Relaxed surfaces of ZrSi2 (Cmcm)

Miller indices refer to the conventional cell with roughly a = 3.7 Å, b = 14.8 Å, c = 3.7 Å. A slab's termination, or an adsorbate's site, needn't be the most stable one. Unless it was free, the lattice is the bulk crystal's, which may come from another functional.

A (021) slab (12 Si and 6 Zr atoms), relaxed in r2SCAN:
18
Lattice="3.6869 0 0 1.8435 8.289 0 0 0 23.9006" pbc="T T F"
Si 3.687 5.868 7.484
Si 3.687 2.042 7.924
Zr 1.844 7.666 8.554
Zr 1.844 4.118 8.755
Si 1.843 1.346 9.411
Si 3.687 6.066 9.795
Si 3.687 3.906 10.766
Si 3.687 0.482 11.154
Zr 1.844 6.05 11.788
Zr 1.843 2.419 12.113
Si 3.687 7.987 12.746
Si 3.687 4.563 13.135
Si 3.687 2.403 14.106
Si 1.844 7.123 14.49
Zr 1.843 4.351 15.145
Zr 1.843 0.802 15.346
Si 3.687 6.427 15.977
Si 3.687 2.601 16.417

A (021) slab with H added as an adsorbate (1 H, 24 Si and 12 Zr atoms), relaxed in r2SCAN with the first 22 atoms held:
37
Lattice="7.3739 0 0 1.8435 8.289 0 0 0 23.9006" pbc="T T F"
Si 3.687 5.868 6.234
Si 7.374 5.868 6.234
Si 3.687 2.042 6.674
Si 7.374 2.042 6.674
Zr 1.844 7.666 7.304
Zr 5.531 7.666 7.304
Zr 1.844 4.118 7.505
Zr 5.53 4.118 7.505
Si 1.843 1.346 8.161
Si 5.53 1.346 8.161
Si 3.687 6.066 8.545
Si 7.374 6.066 8.545
Si 3.687 3.906 9.516
Si 7.374 3.906 9.516
Si 3.687 0.482 9.904
Si 7.374 0.482 9.904
Zr 1.844 6.05 10.538
Zr 5.531 6.05 10.538
Zr 1.843 2.419 10.863
Zr 5.53 2.419 10.863
Si 3.687 7.987 11.496
Si 7.374 7.987 11.496
Si 3.686 4.518 11.872
Si 7.372 4.529 11.879
Si 3.688 2.371 12.86
Si 7.372 2.362 12.852
Si 1.804 7.101 13.232
Si 5.563 7.099 13.239
Zr 1.826 4.313 13.899
Zr 5.541 4.31 13.905
Zr 1.845 0.777 14.063
Zr 5.532 0.774 14.094
Si 3.685 6.327 14.592
Si 7.381 6.394 14.776
Si 3.679 2.565 15.173
Si 7.38 2.573 15.165
H 3.684 7.385 15.717

A (021) slab with H added as an adsorbate (1 H, 24 Si and 12 Zr atoms), relaxed in r2SCAN with the first 22 atoms held:
37
Lattice="7.3739 0 0 1.8435 8.289 0 0 0 23.9006" pbc="T T F"
Si 3.687 5.868 6.234
Si 7.374 5.868 6.234
Si 3.687 2.042 6.674
Si 7.374 2.042 6.674
Zr 1.844 7.666 7.304
Zr 5.531 7.666 7.304
Zr 1.844 4.118 7.505
Zr 5.53 4.118 7.505
Si 1.843 1.346 8.161
Si 5.53 1.346 8.161
Si 3.687 6.066 8.545
Si 7.374 6.066 8.545
Si 3.687 3.906 9.516
Si 7.374 3.906 9.516
Si 3.687 0.482 9.904
Si 7.374 0.482 9.904
Zr 1.844 6.05 10.538
Zr 5.531 6.05 10.538
Zr 1.843 2.419 10.863
Zr 5.53 2.419 10.863
Si 3.687 7.987 11.496
Si 7.374 7.987 11.496
Si 3.687 4.553 11.877
Si 7.372 4.555 11.899
Si 3.686 2.395 12.863
Si 7.374 2.386 12.863
Si 1.842 7.114 13.225
Si 5.53 7.115 13.259
Zr 1.867 4.356 13.913
Zr 5.496 4.355 13.912
Zr 1.846 0.795 14.064
Zr 5.532 0.792 14.062
Si 3.681 6.433 14.741
Si 7.397 6.437 14.75
Si 3.686 2.586 15.179
Si 7.372 2.793 15.196
H 7.371 1.197 15.423

A (021) slab with N added as an adsorbate (1 N, 24 Si and 12 Zr atoms), relaxed in r2SCAN with the first 22 atoms held:
37
Lattice="7.3739 0 0 1.8435 8.289 0 0 0 23.9006" pbc="T T F"
Si 3.687 5.868 6.234
Si 7.374 5.868 6.234
Si 3.687 2.042 6.674
Si 7.374 2.042 6.674
Zr 1.844 7.666 7.304
Zr 5.531 7.666 7.304
Zr 1.844 4.118 7.505
Zr 5.53 4.118 7.505
Si 1.843 1.346 8.161
Si 5.53 1.346 8.161
Si 3.687 6.066 8.545
Si 7.374 6.066 8.545
Si 3.687 3.906 9.516
Si 7.374 3.906 9.516
Si 3.687 0.482 9.904
Si 7.374 0.482 9.904
Zr 1.844 6.05 10.538
Zr 5.531 6.05 10.538
Zr 1.843 2.419 10.863
Zr 5.53 2.419 10.863
Si 3.687 7.987 11.496
Si 7.374 7.987 11.496
Si 3.704 4.55 11.867
Si 7.355 4.551 11.867
Si 3.718 2.379 12.852
Si 7.341 2.385 12.854
Si 1.828 7.122 13.224
Si 5.53 7.104 13.255
Zr 1.843 4.366 13.837
Zr 5.529 4.38 13.904
Zr 1.835 0.765 14.081
Zr 5.535 0.797 14.138
Si 3.672 6.408 14.736
Si 7.381 6.429 14.745
Si 3.589 2.565 15.274
Si 7.465 2.577 15.276
N 1.841 2.725 15.414

A (021) slab with N added as an adsorbate (1 N, 24 Si and 12 Zr atoms), relaxed in r2SCAN with the first 22 atoms held:
37
Lattice="7.3739 0 0 1.8435 8.289 0 0 0 23.9006" pbc="T T F"
Si 3.687 5.868 6.234
Si 7.374 5.868 6.234
Si 3.687 2.042 6.674
Si 7.374 2.042 6.674
Zr 1.844 7.666 7.304
Zr 5.531 7.666 7.304
Zr 1.844 4.118 7.505
Zr 5.53 4.118 7.505
Si 1.843 1.346 8.161
Si 5.53 1.346 8.161
Si 3.687 6.066 8.545
Si 7.374 6.066 8.545
Si 3.687 3.906 9.516
Si 7.374 3.906 9.516
Si 3.687 0.482 9.904
Si 7.374 0.482 9.904
Zr 1.844 6.05 10.538
Zr 5.531 6.05 10.538
Zr 1.843 2.419 10.863
Zr 5.53 2.419 10.863
Si 3.687 7.987 11.496
Si 7.374 7.987 11.496
Si 7.376 4.551 11.825
Si 3.684 4.534 11.851
Si 3.674 2.394 12.884
Si 7.381 2.4 12.851
Si 1.833 7.145 13.239
Si 5.534 7.154 13.234
Zr 1.812 4.395 13.837
Zr 5.56 4.395 13.834
Zr 1.831 0.834 14.144
Zr 5.545 0.852 14.114
Si 7.364 6.476 14.722
Si 3.693 6.372 14.858
Si 7.384 2.667 15.166
Si 3.683 2.891 15.26
N 3.684 4.677 15.274
